Relaxed structures: AlPb on amorphous HfO2

The learned potential PET-MAD made the oxide and the electrode by melting and quenching. DFT then relaxed the atoms toward forces of 0.1 eV/Å.

A periodic stack of oxide and electrode (Al26Hf42O84Pb26), relaxed in r2SCAN:
178
Lattice="10.5 0 0 0 10.5 0 0 0 27.4987" pbc="T T T"
O 6.949 1.038 0.023
Hf 2.64 7.996 0.079
Hf 2.992 2.353 0.244
O 4.14 4.093 0.161
O 8.391 3.967 0.675
Hf 6.293 3.437 0.787
O 9.837 6.144 0.821
Hf 5.348 0.21 0.931
O 4.168 6.853 0.857
O 1.134 8.919 1.04
Hf 6.125 6.987 1.115
O 1.822 6.344 1.209
O 6.649 9.065 1.174
O 3.825 9.379 1.225
O 9.264 8.845 1.437
O 1.906 1.124 1.468
Hf 10.436 4.189 1.461
O 4.742 2.105 1.574
O 1.965 3.655 1.741
Hf 0.046 0.117 1.758
Hf 3.411 5.208 1.96
O 5.605 5.051 2.185
Hf 0.23 7.396 2.211
O 10.2 2.377 2.425
O 7.578 6.747 2.432
O 8.592 0.277 2.741
O 6.921 2.855 2.739
O 5.567 0.163 2.966
Hf 7.734 8.894 3.021
O 0.26 5.475 3.194
Hf 3.832 9.356 3.274
Hf 1.868 2.086 3.384
O 2.146 8.113 3.365
O 5.451 8.104 3.478
O 0.799 0.206 3.701
O 3.525 3.332 3.66
Hf 7.066 5.097 3.732
Hf 8.561 2.005 3.812
Hf 5.233 2.094 3.85
O 3.367 5.835 3.817
O 9.466 8.033 3.898
O 3.421 0.754 4.098
O 8.726 4.043 4.244
O 5.7 4.163 4.795
O 0.883 2.912 4.855
O 6.854 1.512 5.005
O 7.179 6.59 5.045
O 7.401 9.238 4.979
Hf 0.089 4.724 5.065
Hf 2.493 7.234 5.179
O 9.306 1.042 5.418
O 3.753 8.952 5.374
Hf 3.829 4.458 5.459
Hf 5.693 7.94 5.62
Hf 0.37 10.125 5.629
O 1.886 5.354 5.78
O 0.815 8.155 5.801
O 4.24 2.342 5.935
Hf 8.84 7.622 5.93
O 4.36 6.464 6.03
O 9.598 5.88 6.307
Hf 7.675 0.23 6.422
Hf 3.787 0.48 6.378
O 1.855 0.358 6.605
O 9.276 9.458 6.788
O 5.633 9.976 6.769
O 7.054 7.934 7.21
Pb 8.622 2.748 8.402
Al 6.079 8.959 8.395
Pb 3.394 5.047 8.868
Pb 1.321 2.335 9.119
Pb 4.022 0.603 9.549
Pb 5.706 3.129 9.702
Al 3.84 7.946 9.678
Pb 7.398 0.334 9.944
Pb 6.295 6.344 9.899
Pb 0.815 7.508 10.25
Pb 9.316 4.968 10.461
Pb 10.484 0.054 10.928
Al 1.717 4.649 11.144
Al 10.339 2.719 11.8
Pb 8.219 8.163 11.929
Pb 2.908 9.518 12.064
Al 5.042 7.552 12.315
Pb 3.341 2.466 12.565
Pb 6.468 4.055 12.601
Pb 6.118 0.46 12.886
Al 3.595 5.405 12.92
Al 1.172 6.805 13.088
Al 0.728 4.185 13.915
Pb 8.694 5.972 14.377
Pb 0.979 0.944 14.474
Al 8.502 10.018 14.472
Pb 8.597 2.479 14.576
Al 6.421 8.167 14.649
Al 5.553 5.525 14.995
Pb 3.347 7.435 15.247
Al 5.1 2.755 15.321
Al 2.924 4.3 15.344
Pb 0.142 8.391 15.447
Pb 4.11 0.026 15.466
Al 6.937 9.607 16.916
Al 8.885 1.017 17.253
Al 8.505 7.19 17.397
Pb 8.678 4.137 17.549
Al 5.833 4.308 17.507
Al 3.33 3.09 17.721
Pb 1.293 5.184 17.652
Al 5.739 7.182 17.708
Al 5.499 1.474 17.876
Al 0.603 10.127 18.007
Al 0.707 2.27 18.247
Pb 3.033 8.22 18.364
Al 2.95 0.722 18.95
Al 0.226 7.622 18.862
Al 8.398 9.222 19.156
Al 5.36 9.713 19.311
Pb 4.153 5.377 19.482
Pb 7.65 1.576 19.733
O 7.648 4.758 20.236
O 0.121 6.929 20.512
O 7.839 8.319 20.727
O 2.924 0.975 20.751
Hf 8.539 6.365 20.869
O 5.449 10.012 21.117
Hf 1.465 2.396 21.24
O 1.998 4.32 21.428
Hf 6.278 4.26 21.666
O 10.204 2.117 21.904
O 4.725 2.887 21.876
Hf 1.19 6.239 22.157
Hf 4.374 0.925 22.258
Hf 7.057 9.358 22.344
O 9.747 5.602 22.362
O 7.248 5.918 22.42
O 9.006 10.182 22.626
O 7.564 3.342 22.939
O 3.15 6.423 22.866
Hf 8.69 1.658 23.089
O 2.499 2.145 23.063
O 6.65 0.702 23.204
Hf 3.269 4.096 23.154
O 3.213 9.855 23.279
O 0.937 7.889 23.372
O 5.513 8.441 23.488
O 5.181 4.624 23.628
O 1.288 4.879 23.742
O 8.142 8.129 23.701
Hf 8.629 4.878 23.812
Hf 10.02 9.117 24.048
Hf 3.499 7.971 24.095
O 4.545 1.326 24.34
O 9.622 3.117 24.456
O 0.555 0.346 24.621
Hf 2.799 0.507 24.966
Hf 6.669 7.72 25.018
O 8.386 1.058 25.143
O 7.243 5.653 25.105
O 3.193 4.23 25.244
Hf 6.294 1.145 25.396
O 9.771 5.656 25.413
O 4.822 6.901 25.44
Hf 5.127 4.824 25.634
Hf 1.284 5.117 25.651
O 2.991 9.187 25.821
Hf 10.281 1.817 25.87
O 2.12 6.84 25.932
O 9.459 8.882 25.911
O 6.527 9.604 25.892
O 1.843 1.88 26.147
O 6.174 3.083 26.127
O 4.213 0.961 26.804
O 0.408 3.736 27.015
Hf 8.46 5.662 26.95
O 7.517 7.485 27.027
Hf 8.239 9.663 27.216
O 6.388 5.337 27.379
O 9.74 0.702 27.491

A periodic stack of oxide and electrode (Al26Hf42O84Pb26), relaxed in r2SCAN:
178
Lattice="10.5 0 0 0 10.5 0 0 0 27.3821" pbc="T T T"
O 2.771 1.655 0.085
O 5.321 4.079 0.063
O 9.212 7.894 0.185
O 7.175 9.411 0.185
O 4.447 9.796 0.249
O 7.687 5.753 0.428
Hf 1.108 0.522 0.479
O 9.499 0.995 0.485
Hf 4.266 5.863 0.459
Hf 7.811 3.822 0.669
O 2.847 7.409 0.691
O 5.417 7.407 0.948
Hf 0.703 7.604 0.983
O 5.485 1.689 1.228
Hf 3.705 3.043 1.252
Hf 7.374 7.649 1.314
O 9.738 3.529 1.487
O 1.752 3.561 1.892
O 2.329 9.746 1.928
Hf 4.346 8.98 2.145
O 4.236 4.999 2.256
O 0.777 1.032 2.403
Hf 9.361 1.613 2.493
O 7.463 3.165 2.538
O 0.613 6.197 2.508
O 10.4 8.726 2.535
O 6.322 8.448 2.907
O 8.021 6.501 3.064
O 7.718 0.613 3.162
Hf 5.939 1.796 3.219
O 4.045 2.675 3.211
O 4.833 0.039 3.304
Hf 0.842 4.286 3.59
Hf 1.351 9.93 3.696
Hf 9.957 7.228 3.941
O 3.367 8.591 3.945
O 9.65 2.974 4.008
Hf 4.218 4.551 4.227
Hf 8.072 4.377 4.446
O 9.995 0.422 4.47
O 6.075 3.623 4.537
O 2.364 5.321 4.529
Hf 6.68 7.321 4.627
O 9.931 5.358 4.684
O 4.761 6.448 4.759
O 1.04 8.117 4.883
O 8.563 8.331 4.905
Hf 7.887 10.205 5.04
O 2.533 0.467 5.089
O 6.148 1.069 5.206
O 1.292 2.949 5.155
Hf 2.865 7.269 5.406
Hf 4.445 10.053 5.382
O 7.339 5.765 5.6
O 6.218 9.03 5.61
Hf 9.842 1.944 5.917
O 8.064 3.087 6.02
O 4.078 3.39 6.006
Hf 2.546 2.064 6.398
Hf 5.939 2.642 6.465
O 3.632 8.638 6.536
O 8.558 0.589 6.61
O 4.427 0.989 6.976
O 0.765 1.517 7.334
Pb 1.306 4.906 8.014
Pb 4.652 5.678 8.388
Pb 0.582 7.896 8.57
Al 4.089 1.058 8.813
Pb 8.649 4.079 8.956
Al 1.286 1.365 9.072
Pb 7.866 7.256 9.13
Al 5.804 3.228 9.367
Pb 4.551 8.679 9.528
Al 3.077 3.498 9.664
Pb 9.314 0.18 10.089
Al 1.931 9.637 10.455
Al 0.48 3.369 10.753
Pb 1.753 6.095 11.244
Al 4.93 0.543 11.3
Al 9.887 7.89 11.315
Al 7.097 9.385 11.357
Al 2.264 1.619 11.722
Pb 7.6 2.419 11.684
Al 9.235 5.195 11.697
Pb 4.952 6.074 11.753
Al 4.612 3.208 11.918
Al 7.529 7.025 12.4
Pb 3.575 8.82 12.852
Pb 0.353 10.115 13.06
Pb 0.808 3.304 13.84
Pb 7.24 4.548 14.11
Pb 4.05 1.4 14.189
Pb 7.04 10.4 14.275
Pb 3.966 4.667 14.679
Pb 8.725 7.666 14.919
Al 9.012 1.962 14.995
Pb 1.263 6.303 15.265
Pb 5.613 7.273 15.936
Al 9.363 4.688 16.016
Pb 1.317 10.131 16.416
Al 8.626 10.18 16.82
Al 7.208 2.236 16.956
Pb 5.058 0.313 17.441
Pb 2.508 2.563 17.361
Al 9.936 2.389 17.546
Al 3.456 8.257 17.531
Pb 5.314 4.201 17.597
Al 9.078 7.028 17.607
Al 0.857 5.008 17.927
Al 0.937 7.81 18.585
Al 3.346 5.876 18.764
Pb 8.382 4.53 18.861
Pb 6.2 7.403 18.939
Al 0.231 0.364 18.953
Al 7.942 1.035 19.27
Al 8.705 8.943 19.337
O 1.285 0.582 20.432
O 1.104 7.557 20.394
O 3.342 5.679 20.621
O 3.863 2.242 20.846
O 7.258 1.455 20.926
Hf 1.217 5.585 20.989
O 8.863 8.352 21.163
Hf 0.476 9.364 21.336
O 1.143 3.495 21.479
Hf 5.079 5.984 21.594
O 6.07 4.16 21.691
Hf 2.186 1.784 21.779
Hf 5.51 2.055 21.909
O 9.864 5.446 21.883
Hf 7.843 10.082 21.926
O 9.675 0.088 22.323
O 5.796 0.037 22.425
O 4.858 7.941 22.567
O 2.125 9.828 22.629
O 7.041 6.32 22.754
O 0.357 8.039 22.881
O 1.798 5.477 22.978
Hf 9.04 7.174 22.981
O 3.759 1.368 23.241
Hf 7.506 4.297 23.273
Hf 4.154 9.74 23.282
Hf 0.274 4.003 23.412
O 4.463 5.674 23.491
O 7.811 8.79 23.624
O 1.368 2.22 23.684
O 6.342 2.67 23.719
O 9.056 2.883 23.921
O 9.136 5.443 24.188
Hf 5.807 7.097 24.363
Hf 0.907 9.079 24.519
Hf 2.773 5.553 24.713
O 3.656 3.619 24.992
O 6.65 4.935 24.955
O 2.183 7.553 24.993
O 9.814 7.743 25.049
O 4.966 8.945 24.987
O 2.681 10.196 25.119
Hf 2.719 1.803 25.171
O 1.087 4.479 25.209
O 10 10.4 25.27
O 7.525 0.414 25.49
Hf 5.56 3.3 25.501
Hf 9.111 1.779 25.703
O 7.328 7.321 25.718
O 4.783 1.415 25.751
Hf 8.359 9.114 25.789
O 4.354 6.603 25.884
Hf 9.015 6.089 26.161
O 0.716 2.072 26.324
Hf 3.395 8.581 26.365
O 9.223 3.953 26.485
O 7.219 2.437 26.675
Hf 6.035 0.526 27.033
O 1.268 9.163 26.957
O 0.285 5.966 27.218
O 2.745 4.617 27.266
Hf 0.755 3.992 27.378

A periodic stack of oxide and electrode (Al26Hf42O84Pb26), relaxed in r2SCAN:
178
Lattice="10.5 0 0 0 10.5 0 0 0 27.4892" pbc="T T T"
Hf 5.539 1.688 0.044
Hf 8.278 9.402 0.164
Hf 5.439 6.711 0.336
O 9.779 8.058 0.453
O 1.84 0.236 0.551
O 4.402 0.159 0.932
O 7.058 0.615 1.143
O 1.459 5.377 1.106
O 6.767 8.425 1.104
O 1.677 8.162 1.216
O 7.018 5.578 1.283
O 4.188 5.33 1.476
O 10.37 2.106 1.631
O 2.701 2.929 1.559
O 9.433 4.66 1.639
O 4.295 8.109 1.679
O 5.44 2.693 1.77
O 9.31 10.111 1.916
Hf 2.644 0.883 2.332
Hf 2.827 6.726 2.268
Hf 0.804 3.817 2.39
Hf 5.74 9.663 2.392
Hf 8.446 1.345 2.495
Hf 10.493 8.523 2.49
Hf 4.401 3.871 2.939
Hf 7.927 5.306 3.057
O 9.004 7.114 3.165
O 1.369 10.049 3.169
O 2.441 4.658 3.412
O 4.157 0.083 3.487
O 8.2 3.266 3.512
O 1.189 7.093 3.457
O 5.811 5.151 3.575
O 7.186 0.198 3.672
O 1.786 2.015 3.832
O 5.599 8.509 4.09
O 0.036 4.416 4.234
O 9.435 1.23 4.345
O 3.583 6.606 4.323
O 9.998 9.116 4.493
O 4.414 2.921 4.787
Hf 0.657 0.235 5.012
Hf 1.637 5.839 5.008
O 7.572 6.084 4.979
Hf 5.494 6.641 5.041
Hf 9.002 7.499 5.222
Hf 9.425 3.035 5.261
Hf 4.439 9.836 5.408
Hf 7.823 0.146 5.645
O 2.61 0.277 5.752
Hf 2.594 2.496 5.761
O 0.028 6.507 5.96
O 7.623 8.757 5.968
O 5.806 0.611 6.051
O 0.579 2.201 6.063
O 7.718 2.43 6.175
Hf 5.738 2.9 6.403
O 2.249 4.405 6.373
O 4.571 8.032 6.372
O 5.529 4.975 6.473
O 9.713 0.049 6.655
O 3.95 2.334 7.298
Al 3.649 7.497 7.829
Al 2.417 5.062 8.12
Al 5.258 5.38 8.27
Pb 0.788 7.67 8.428
Al 9.922 10.338 8.406
Pb 8.069 6.779 8.799
Al 4.052 3.045 8.995
Pb 3.412 9.936 9.114
Pb 7.136 10.095 9.331
Pb 10.286 4.418 9.452
Pb 7.094 3.385 9.648
Al 5.277 7.566 9.975
Al 9.436 1.532 10.297
Al 1.117 10.357 10.607
Al 9.465 8.575 10.787
Pb 5.037 1.185 11.05
Pb 2.06 3.078 11.14
Pb 2.29 7.428 11.163
Pb 4.834 5.081 11.412
Al 7.909 6.139 11.585
Al 6.754 8.687 11.871
Al 9.593 0.138 12.689
Pb 10.425 5.285 12.737
Al 1.879 0.551 13.072
Al 8.909 8.028 13.356
Pb 7.364 2.337 13.582
Pb 4.12 8.572 13.693
Al 10.372 2.465 13.78
Al 4.55 1.045 13.915
Pb 6.614 5.558 14.105
Pb 3.051 5.494 14.205
Al 6.993 9.92 14.229
Al 2.531 2.653 14.565
Pb 0.969 8.671 14.593
Al 5.029 3.255 15.463
Pb 10.017 5.448 15.855
Al 8.838 0.843 16.025
Al 5.844 8.103 16.031
Al 8.627 8.561 15.978
Al 3.59 10.019 16.295
Al 0.481 2.512 16.486
Al 5.908 0.806 16.914
Pb 7.677 3.238 17.195
Pb 2.071 6.707 17.301
Pb 4.818 5.457 17.369
Pb 0.941 10.208 17.446
Pb 3.334 2.396 17.638
Pb 7.801 6.553 17.914
Pb 4.806 8.91 18.521
Pb 8.071 9.997 18.515
Pb 0.506 4.228 18.69
Al 10.337 7.648 18.694
O 1.536 0.988 20.341
O 0.219 7.881 20.45
Hf 1.095 9.663 21.073
O 5.062 0.771 21.245
O 3.116 9.593 21.202
O 3.894 3.284 21.277
Hf 3.124 1.335 21.447
O 6.969 8.503 21.394
O 8.777 5.83 21.545
O 4.878 6.897 21.634
O 9.844 0.008 21.712
O 10.124 3.077 21.68
O 7.563 2.146 21.84
O 6.335 4.502 21.758
Hf 5.006 9.204 21.815
Hf 3.788 5.2 21.975
O 1.909 5.738 22.011
Hf 6.848 6.563 22.176
Hf 0.157 6.688 22.213
Hf 5.7 2.51 22.326
Hf 8.429 3.911 22.299
Hf 8.216 9.713 22.555
O 1.716 0.479 22.869
O 1.111 8.397 22.91
Hf 10.422 1.659 22.964
O 8.944 7.968 23.211
O 6.335 10.185 23.247
O 3.951 1.776 23.41
O 4.059 8.93 23.652
O 4.445 4.73 23.755
O 7.499 5.285 23.868
O 10.174 5.74 23.945
O 8.867 0.573 23.998
O 1.37 2.935 23.965
O 6.428 7.522 23.982
O 9.214 3.087 24.064
O 6.49 2.771 24.238
Hf 2.175 9.428 24.287
Hf 8.348 6.886 24.898
Hf 5.723 9.288 24.996
Hf 2.858 1.851 25.06
Hf 0.307 4.199 25.142
Hf 5.89 4.531 25.111
O 1.167 0.6 25.363
Hf 8.062 1.83 25.383
O 3.635 10.427 25.661
O 7.778 8.636 25.828
O 6.454 0.544 26.003
O 1.76 5.404 25.951
O 1.795 8.35 25.98
O 7.043 5.946 26.291
O 4.194 2.769 26.357
O 9.649 5.874 26.386
O 1.619 2.953 26.549
O 9.543 3.146 26.497
O 4.65 5.32 26.507
O 4.898 8.24 26.546
O 9.12 0.601 26.765
O 6.958 3.21 26.777
Hf 0.934 6.911 27.145
Hf 0.422 1.396 27.186
Hf 2.995 4.463 27.323
Hf 8.339 4.695 27.442
Hf 3.215 9.082 27.428
